Relaxed crystal structures

KLiMg2Bi2 (P-3m1), relaxed in r2SCAN:
{"group": "P-3m1", "cell": {"a": 4.867, "c": 8.641}, "sites": [["K", "1a", 0, 0, 0], ["Li", "1b", 0, 0, 0.5], ["Mg", "2d", "1/3", "2/3", 0.6272], ["Bi", "2d", "1/3", "2/3", 0.2768]]}

NaLiMg2Bi2 (P-3m1), relaxed in r2SCAN:
{"group": "P-3m1", "cell": {"a": 4.834, "c": 7.844}, "sites": [["Na", "1a", 0, 0, 0], ["Li", "1b", 0, 0, 0.5], ["Mg", "2d", "1/3", "2/3", 0.6399], ["Bi", "2d", "1/3", "2/3", 0.252]]}

CsLiMg2Bi2 (P-3m1), relaxed in r2SCAN:
{"group": "P-3m1", "cell": {"a": 4.9, "c": 9.419}, "sites": [["Cs", "1a", 0, 0, 0], ["Li", "1b", 0, 0, 0.5], ["Mg", "2d", "1/3", "2/3", 0.6167], ["Bi", "2d", "1/3", "2/3", 0.2959]]}

FrLiMg2Bi2 (P-3m1), relaxed in r2SCAN:
{"group": "P-3m1", "cell": {"a": 4.908, "c": 9.585}, "sites": [["Fr", "1a", 0, 0, 0], ["Li", "1b", 0, 0, 0.5], ["Mg", "2d", "1/3", "2/3", 0.6149], ["Bi", "2d", "1/3", "2/3", 0.2997]]}

CsNaCa2Bi2 (P-3m1), relaxed in r2SCAN:
{"group": "P-3m1", "cell": {"a": 5.457, "c": 9.356}, "sites": [["Cs", "1a", 0, 0, 0], ["Na", "1b", 0, 0, 0.5], ["Ca", "2d", "1/3", "2/3", 0.6467], ["Bi", "2d", "1/3", "2/3", 0.2981]]}
